Relaxed structures from a DFT study of the reaction Mg(C5H5)2(g) → MgC5H5* + C5H5* (dissociative adsorption; MgC5H5 goes to the N atom and C5H5 to the Al atom) at two top atoms that surface each other across a trough (bare Al and bare N) on clean AlN(11-20)

They can include metastable forms and reference structures, such as a clean host or a free molecule. Learned potentials proposed many of the starting structures, and made any amorphous part.

A slab (Al40H16N40), relaxed in r2SCAN+rVV10 with the first 32 atoms held:
96
Lattice="10.7519 0 0 0 9.9456 0 0 0 27.5" pbc="T T F"
H 3.729 1.994 6
H 9.105 1.994 6
H 1.647 4.48 6
H 7.022 4.48 6
H 3.729 6.966 6
H 9.105 6.966 6
H 1.647 9.453 6
H 7.022 9.453 6
H 1.376 2.213 6.469
H 6.752 2.213 6.469
H 4 4.699 6.469
H 9.376 4.699 6.469
H 1.376 7.186 6.469
H 6.752 7.186 6.469
H 4 9.672 6.469
H 9.376 9.672 6.469
Al 0.896 0 7.3
Al 6.272 0 7.3
N 0.896 1.898 7.3
N 6.272 1.898 7.3
Al 4.48 2.486 7.3
Al 9.856 2.486 7.3
N 4.48 4.385 7.3
N 9.856 4.385 7.3
Al 0.896 4.973 7.3
Al 6.272 4.973 7.3
N 0.896 6.871 7.3
N 6.272 6.871 7.3
Al 4.48 7.459 7.3
Al 9.856 7.459 7.3
N 4.48 9.357 7.3
N 9.856 9.357 7.3
Al 3.56 0.022 8.847
Al 8.936 0.022 8.847
Al 1.815 2.508 8.847
Al 7.192 2.508 8.847
Al 3.56 4.995 8.847
Al 8.937 4.995 8.847
Al 1.815 7.481 8.847
Al 7.192 7.481 8.847
N 3.598 1.911 8.864
N 8.974 1.911 8.864
N 1.777 4.397 8.863
N 7.154 4.397 8.864
N 3.598 6.883 8.864
N 8.975 6.883 8.864
N 1.778 9.37 8.864
N 7.153 9.37 8.864
Al 0.885 0.016 10.396
Al 6.261 0.016 10.396
N 0.91 1.916 10.396
N 6.286 1.916 10.396
Al 4.491 2.503 10.396
Al 9.866 2.503 10.396
N 4.465 4.402 10.396
N 9.841 4.403 10.396
Al 0.885 4.988 10.396
Al 6.261 4.989 10.396
N 0.91 6.888 10.395
N 6.287 6.889 10.396
Al 4.491 7.474 10.397
Al 9.866 7.476 10.396
N 4.465 9.374 10.396
N 9.841 9.376 10.396
Al 3.571 0.005 11.997
Al 8.945 0.005 11.999
N 3.586 1.902 11.964
N 8.962 1.901 11.964
Al 1.805 2.491 11.997
Al 7.181 2.492 11.998
N 1.789 4.388 11.964
N 7.165 4.388 11.964
Al 3.57 4.978 11.999
Al 8.946 4.978 11.997
N 3.587 6.875 11.964
N 8.962 6.874 11.965
Al 1.805 7.465 11.997
Al 7.182 7.464 11.998
N 1.789 9.361 11.964
N 7.164 9.361 11.964
Al 0.738 0.107 13.323
Al 6.113 0.108 13.324
Al 4.638 2.595 13.324
Al 10.012 2.595 13.324
Al 0.738 5.082 13.323
Al 6.114 5.08 13.325
Al 4.637 7.567 13.325
Al 10.012 7.568 13.324
N 0.895 1.875 13.486
N 6.272 1.876 13.488
N 4.479 4.363 13.489
N 9.855 4.363 13.489
N 0.896 6.849 13.488
N 6.272 6.848 13.488
N 4.479 9.335 13.489
N 9.855 9.335 13.488

A slab (Al40C10H26MgN40), relaxed in r2SCAN+rVV10 with the first 32 atoms held:
117
Lattice="10.7519 0 0 0 9.9456 0 0 0 27.5" pbc="T T F"
H 3.729 1.994 6
H 9.105 1.994 6
H 1.647 4.48 6
H 7.022 4.48 6
H 3.729 6.966 6
H 9.105 6.966 6
H 1.647 9.453 6
H 7.022 9.453 6
H 1.376 2.213 6.469
H 6.752 2.213 6.469
H 4 4.699 6.469
H 9.376 4.699 6.469
H 1.376 7.186 6.469
H 6.752 7.186 6.469
H 4 9.672 6.469
H 9.376 9.672 6.469
Al 0.896 0 7.3
Al 6.272 0 7.3
N 0.896 1.898 7.3
N 6.272 1.898 7.3
Al 4.48 2.486 7.3
Al 9.856 2.486 7.3
N 4.48 4.385 7.3
N 9.856 4.385 7.3
Al 0.896 4.973 7.3
Al 6.272 4.973 7.3
N 0.896 6.871 7.3
N 6.272 6.871 7.3
Al 4.48 7.459 7.3
Al 9.856 7.459 7.3
N 4.48 9.357 7.3
N 9.856 9.357 7.3
Al 3.561 0.024 8.842
Al 8.936 0.021 8.841
Al 1.821 2.508 8.845
Al 7.188 2.507 8.842
Al 8.934 4.996 8.843
Al 1.821 7.479 8.849
Al 7.186 7.481 8.847
N 3.602 1.917 8.872
N 8.973 1.911 8.858
N 1.78 4.397 8.868
N 7.15 4.397 8.862
Al 3.564 4.996 8.86
N 3.603 6.883 8.88
N 8.972 6.882 8.861
N 1.78 9.368 8.86
N 7.157 9.368 8.854
Al 0.892 0.014 10.39
Al 6.254 0.013 10.375
N 0.915 1.917 10.393
N 6.277 1.912 10.379
Al 4.485 2.502 10.425
Al 9.87 2.503 10.382
N 4.458 4.407 10.436
N 9.844 4.404 10.393
Al 0.889 4.99 10.398
Al 6.252 4.998 10.384
N 0.912 6.887 10.401
N 6.275 6.888 10.389
Al 4.48 7.473 10.443
Al 9.864 7.473 10.392
N 4.46 9.375 10.382
N 9.852 9.373 10.383
N 8.952 1.902 11.929
N 7.15 4.384 11.939
N 8.94 6.873 11.949
N 7.182 9.354 11.917
Al 3.586 0.012 11.98
Al 8.943 0.008 11.966
N 3.589 1.921 11.992
Al 1.806 2.486 11.998
Al 7.169 2.49 11.97
N 1.788 4.388 11.989
Al 3.567 4.991 12.033
Al 8.926 4.981 11.979
N 3.589 6.877 12.029
Al 1.807 7.46 12.007
Al 7.149 7.466 11.994
N 1.794 9.36 11.967
Al 0.712 0.105 13.296
Al 6.153 0.12 13.258
Al 9.978 2.588 13.295
Al 0.684 5.09 13.298
Al 6.141 5.092 13.295
Al 9.974 7.573 13.309
N 4.528 9.374 13.428
N 0.859 1.871 13.468
N 6.305 1.885 13.461
Al 4.593 2.486 13.483
N 9.816 4.354 13.483
N 6.253 6.849 13.482
N 0.853 6.85 13.482
Al 4.564 7.563 13.541
N 9.829 9.341 13.475
N 4.493 4.352 13.59
H 3.847 0.943 14.835
H 2.753 8.095 14.871
C 3.832 1.863 15.448
Mg 3.907 4.42 15.539
C 3.423 7.491 15.476
H 1.642 2.253 15.611
H 5.154 8.827 15.904
C 2.625 2.378 16.039
H 1.907 5.98 16.112
H 5.943 1.951 16.185
C 2.916 6.368 16.217
C 4.565 7.967 16.183
C 4.905 2.202 16.342
C 2.962 3.033 17.222
C 3.782 6.163 17.312
C 4.816 7.121 17.255
C 4.38 2.94 17.401
H 2.27 3.53 17.887
H 5.651 7.191 17.938
H 3.642 5.449 18.109
H 4.946 3.355 18.223

A slab (Al40C10H26MgN40), relaxed in r2SCAN+rVV10 with the first 32 atoms held:
117
Lattice="10.7519 0 0 0 9.9456 0 0 0 27.5" pbc="T T F"
H 3.729 1.994 6
H 9.105 1.994 6
H 1.647 4.48 6
H 7.022 4.48 6
H 3.729 6.966 6
H 9.105 6.966 6
H 1.647 9.453 6
H 7.022 9.453 6
H 1.376 2.213 6.469
H 6.752 2.213 6.469
H 4 4.699 6.469
H 9.376 4.699 6.469
H 1.376 7.186 6.469
H 6.752 7.186 6.469
H 4 9.672 6.469
H 9.376 9.672 6.469
Al 0.896 0 7.3
Al 6.272 0 7.3
N 0.896 1.898 7.3
N 6.272 1.898 7.3
Al 4.48 2.486 7.3
Al 9.856 2.486 7.3
N 4.48 4.385 7.3
N 9.856 4.385 7.3
Al 0.896 4.973 7.3
Al 6.272 4.973 7.3
N 0.896 6.871 7.3
N 6.272 6.871 7.3
Al 4.48 7.459 7.3
Al 9.856 7.459 7.3
N 4.48 9.357 7.3
N 9.856 9.357 7.3
Al 3.561 0.027 8.845
Al 8.936 0.022 8.841
Al 1.821 2.508 8.846
Al 7.186 2.507 8.843
Al 8.934 4.995 8.843
Al 1.821 7.478 8.847
Al 7.188 7.482 8.843
N 3.603 1.919 8.878
N 8.972 1.911 8.857
N 1.78 4.397 8.868
N 7.15 4.397 8.861
Al 3.564 4.992 8.862
N 3.603 6.88 8.875
N 8.972 6.882 8.86
N 1.781 9.368 8.861
N 7.156 9.368 8.855
Al 0.894 0.015 10.392
Al 6.253 0.014 10.377
N 0.916 1.916 10.393
N 6.274 1.91 10.376
Al 4.483 2.498 10.442
Al 9.869 2.5 10.383
N 4.458 4.403 10.441
N 9.844 4.401 10.391
Al 0.889 4.988 10.399
Al 6.25 4.997 10.382
N 0.914 6.886 10.399
N 6.275 6.89 10.384
Al 4.48 7.477 10.427
Al 9.868 7.474 10.387
N 4.457 9.379 10.389
N 9.852 9.373 10.384
N 8.943 1.901 11.927
N 7.15 4.38 11.932
N 8.947 6.869 11.941
N 7.177 9.358 11.923
Al 3.588 0.021 11.997
Al 8.94 0.008 11.968
N 3.593 1.932 12.025
Al 1.804 2.483 12.004
Al 7.157 2.488 11.968
N 1.784 4.385 11.99
Al 3.565 4.979 12.036
Al 8.926 4.978 11.974
N 3.586 6.866 12.003
Al 1.807 7.46 12.005
Al 7.163 7.469 11.982
N 1.797 9.359 11.969
Al 0.705 0.098 13.295
Al 6.146 0.134 13.268
Al 9.964 2.589 13.294
Al 0.686 5.082 13.304
Al 6.146 5.076 13.293
Al 9.979 7.565 13.303
N 4.539 9.335 13.429
N 0.837 1.862 13.453
N 6.285 1.901 13.457
N 9.811 4.357 13.482
N 0.861 6.846 13.484
N 6.279 6.835 13.467
Al 4.597 7.534 13.451
N 9.825 9.33 13.475
Al 4.569 2.521 13.565
N 4.475 4.401 13.631
H 3.307 8.221 14.929
H 3.921 0.843 14.95
C 3.87 1.818 15.452
H 1.678 2.21 15.484
Mg 3.925 4.945 15.567
C 3.594 7.376 15.557
C 2.649 2.407 15.909
H 5.77 7.716 15.986
H 1.534 6.708 16.107
H 5.959 2.052 16.223
C 4.915 2.319 16.298
C 4.817 7.318 16.303
C 2.584 6.731 16.358
C 2.939 3.267 16.957
C 4.362 3.228 17.193
H 2.208 3.805 17.539
C 3.194 6.285 17.53
C 4.579 6.601 17.473
H 4.891 3.742 17.984
H 5.318 6.346 18.219
H 2.708 5.769 18.343

A slab (Al40C10H26MgN40), relaxed in r2SCAN+rVV10 with the first 32 atoms held:
117
Lattice="10.7519 0 0 0 9.9456 0 0 0 27.5" pbc="T T F"
H 3.729 1.994 6
H 9.105 1.994 6
H 1.647 4.48 6
H 7.022 4.48 6
H 3.729 6.966 6
H 9.105 6.966 6
H 1.647 9.453 6
H 7.022 9.453 6
H 1.376 2.213 6.469
H 6.752 2.213 6.469
H 4 4.699 6.469
H 9.376 4.699 6.469
H 1.376 7.186 6.469
H 6.752 7.186 6.469
H 4 9.672 6.469
H 9.376 9.672 6.469
Al 0.896 0 7.3
Al 6.272 0 7.3
N 0.896 1.898 7.3
N 6.272 1.898 7.3
Al 4.48 2.486 7.3
Al 9.856 2.486 7.3
N 4.48 4.385 7.3
N 9.856 4.385 7.3
Al 0.896 4.973 7.3
Al 6.272 4.973 7.3
N 0.896 6.871 7.3
N 6.272 6.871 7.3
Al 4.48 7.459 7.3
Al 9.856 7.459 7.3
N 4.48 9.357 7.3
N 9.856 9.357 7.3
Al 3.558 0.027 8.841
Al 8.939 0.029 8.847
Al 3.561 4.991 8.842
Al 8.94 4.99 8.846
Al 1.816 7.48 8.843
Al 7.196 7.48 8.842
N 3.603 1.914 8.875
N 8.977 1.915 8.88
Al 1.813 2.508 8.85
Al 7.193 2.506 8.858
N 1.78 4.396 8.859
N 7.156 4.394 8.862
N 3.598 6.881 8.858
N 8.974 6.882 8.861
N 1.777 9.37 8.861
N 7.155 9.371 8.859
Al 0.878 0.02 10.388
Al 6.26 0.018 10.379
N 0.906 1.915 10.396
N 6.287 1.915 10.429
Al 4.487 2.504 10.426
Al 9.86 2.502 10.445
N 4.476 4.401 10.382
N 9.843 4.401 10.388
Al 0.884 4.984 10.39
Al 6.268 4.985 10.39
N 0.908 6.887 10.388
N 6.292 6.889 10.394
Al 4.494 7.475 10.382
Al 9.867 7.476 10.392
N 4.466 9.377 10.387
N 9.836 9.378 10.395
N 1.806 4.387 11.944
N 3.586 6.867 11.935
N 1.778 9.359 11.948
N 7.167 9.373 11.949
Al 3.544 0.011 11.972
Al 8.957 0.023 12
N 3.586 1.902 11.99
N 8.968 1.917 12.029
Al 1.786 2.491 11.999
Al 7.189 2.497 12.02
N 7.176 4.386 11.969
Al 3.578 4.969 11.97
Al 8.973 4.969 11.997
N 8.966 6.874 11.957
Al 1.808 7.466 11.98
Al 7.195 7.471 11.987
Al 0.736 0.118 13.314
Al 6.073 0.078 13.258
Al 0.762 5.088 13.301
Al 6.098 5.114 13.27
Al 4.623 7.552 13.289
Al 10.032 7.553 13.314
N 0.917 1.879 13.499
Al 4.494 2.564 13.486
N 4.494 4.371 13.456
N 9.896 4.386 13.461
N 0.927 6.858 13.485
N 6.273 6.874 13.482
N 4.452 9.316 13.454
N 9.859 9.32 13.484
N 6.242 1.864 13.563
Al 9.976 2.575 13.555
H 8.471 1.26 14.626
H 2.871 2.106 15.033
H 8.077 4.051 15.195
C 8.912 1.941 15.359
C 3.814 2.103 15.601
Mg 6.449 2.176 15.57
C 8.367 3.225 15.841
H 4.15 9.863 15.869
C 4.344 0.921 16.212
H 4.057 4.251 16.177
H 10.091 0.41 16.442
C 9.652 1.397 16.448
C 4.287 3.216 16.378
C 8.889 3.427 17.118
C 5.162 1.298 17.283
C 5.119 2.733 17.389
C 9.654 2.304 17.496
H 8.783 4.34 17.688
H 5.692 0.63 17.948
H 5.643 3.327 18.123
H 10.153 2.175 18.445

A slab (Al40C10H26MgN40), relaxed in r2SCAN+rVV10 with the first 32 atoms held:
117
Lattice="10.7519 0 0 0 9.9456 0 0 0 27.5" pbc="T T F"
H 3.729 1.994 6
H 9.105 1.994 6
H 1.647 4.48 6
H 7.022 4.48 6
H 3.729 6.966 6
H 9.105 6.966 6
H 1.647 9.453 6
H 7.022 9.453 6
H 1.376 2.213 6.469
H 6.752 2.213 6.469
H 4 4.699 6.469
H 9.376 4.699 6.469
H 1.376 7.186 6.469
H 6.752 7.186 6.469
H 4 9.672 6.469
H 9.376 9.672 6.469
Al 0.896 0 7.3
Al 6.272 0 7.3
N 0.896 1.898 7.3
N 6.272 1.898 7.3
Al 4.48 2.486 7.3
Al 9.856 2.486 7.3
N 4.48 4.385 7.3
N 9.856 4.385 7.3
Al 0.896 4.973 7.3
Al 6.272 4.973 7.3
N 0.896 6.871 7.3
N 6.272 6.871 7.3
Al 4.48 7.459 7.3
Al 9.856 7.459 7.3
N 4.48 9.357 7.3
N 9.856 9.357 7.3
Al 3.557 0.025 8.844
Al 8.94 0.029 8.844
Al 1.814 2.51 8.848
Al 7.191 2.509 8.848
Al 8.937 4.99 8.842
Al 1.816 7.479 8.847
Al 7.195 7.481 8.843
N 3.601 1.914 8.873
N 8.973 1.915 8.866
N 1.785 4.397 8.861
N 7.146 4.397 8.868
Al 3.563 4.992 8.852
N 3.6 6.881 8.864
N 8.974 6.881 8.858
N 1.78 9.368 8.862
N 7.154 9.372 8.861
Al 0.886 0.017 10.395
Al 6.255 0.009 10.382
N 0.917 1.912 10.392
N 6.263 1.908 10.412
Al 4.473 2.512 10.416
Al 9.871 2.499 10.421
N 4.467 4.407 10.415
N 9.856 4.398 10.37
Al 0.896 4.984 10.397
Al 6.261 5 10.408
N 0.918 6.887 10.397
N 6.284 6.898 10.391
Al 4.49 7.475 10.39
Al 9.871 7.474 10.388
N 4.459 9.377 10.4
N 9.847 9.372 10.381
N 8.949 1.901 11.944
Al 7.217 2.528 11.921
N 7.166 4.399 11.947
N 8.962 6.864 11.936
N 7.169 9.363 11.945
Al 3.556 0.01 11.991
Al 8.958 0.018 11.978
N 3.583 1.906 11.998
Al 1.745 2.49 12.02
N 1.817 4.386 11.964
Al 3.59 4.987 12.013
Al 8.971 4.963 11.965
N 3.595 6.885 11.97
Al 7.19 7.45 11.99
Al 1.805 7.467 12.003
N 1.787 9.364 11.97
Al 0.698 0.119 13.316
Al 6.154 0.066 13.301
Al 0.728 5.072 13.298
Al 10.016 7.528 13.309
Al 4.664 7.59 13.291
Al 4.506 2.549 13.443
N 9.862 4.379 13.441
N 0.813 1.881 13.478
N 6.318 1.911 13.548
N 4.517 4.379 13.526
Al 6.269 5.047 13.468
N 0.916 6.84 13.493
N 6.279 6.863 13.493
N 9.841 9.289 13.455
N 4.502 9.371 13.491
Al 9.817 2.54 13.575
H 7.811 4.311 14.389
C 7.024 2.383 14.809
C 8.504 2.002 15.068
H 1.726 3.193 15.11
C 7.017 3.93 15.101
H 3.45 1.175 15.159
H 8.628 0.928 15.261
H 6.468 1.941 15.642
Mg 4.815 4.262 15.556
C 3.569 2.121 15.691
C 2.567 3.14 15.79
C 8.736 2.847 16.272
C 7.915 3.913 16.328
C 4.429 2.282 16.834
C 2.865 3.962 16.875
H 9.524 2.645 16.991
H 7.982 4.723 17.043
H 5.233 1.626 17.127
H 2.293 4.82 17.198
C 4.021 3.419 17.54
H 4.463 3.785 18.456
